Relaxed crystal structures

Ba4GeO (C2/c), relaxed in r2SCAN:
{"group": "C2/c", "cell": {"a": 9.324, "b": 15.484, "c": 8.638, "beta": 121.5}, "sites": [["Ba", "8f", 0.1482, 0.2329, 0.1396], ["Ba", "8f", 0.205, 0.0446, 0.5117], ["Ge", "4e", 0, 0.8726, 0.25], ["O", "4e", 0, 0.1353, 0.25]]}

EuRhIn (Pnma), relaxed in r2SCAN:
{"group": "Pnma", "cell": {"a": 7.371, "b": 4.327, "c": 8.475}, "sites": [["Eu", "4c", 0.0295, 0.25, 0.1769], ["Rh", "4c", 0.2715, 0.25, 0.8722], ["In", "4c", 0.1444, 0.25, 0.5628]]}

Gd2HfB4 (C2/m), relaxed in r2SCAN:
{"group": "C2/m", "cell": {"a": 5.594, "b": 3.223, "c": 11.14, "beta": 103.2}, "sites": [["Gd", "4i", 0.1521, 0, 0.3344], ["Hf", "2a", 0, 0, 0], ["B", "4i", 0.2613, 0, 0.8424], ["B", "4i", 0.4048, 0, 0.1577]]}
